Relaxed structures from a DFT study of the gas-phase oxidative addition IrCp(CO) + SiH4 → IrH(SiH3)Cp(CO)

They can include metastable forms and fragments. Learned potentials proposed many of the starting structures.

A free molecule (6 C, 9 H, 1 Ir, 1 O and 1 Si atoms, singlet), relaxed in ωB97X-D3(BJ):
18
pbc="F F F"
Ir -0.239 -0.27 -0.501
C -1.128 0.466 1.475
H -1.888 1.242 1.55
C 0.279 0.671 1.483
H 0.787 1.632 1.556
C 0.916 -0.612 1.363
H 1.989 -0.796 1.365
C -0.117 -1.611 1.333
H 0.039 -2.687 1.261
C -1.37 -0.951 1.389
H -2.348 -1.43 1.374
C -1.422 0.028 -1.891
O -2.146 0.213 -2.762
H 0.461 -1.278 -1.503
Si 1.263 1.091 -1.674
H 1.216 0.932 -3.155
H 1.039 2.544 -1.406
H 2.67 0.814 -1.257
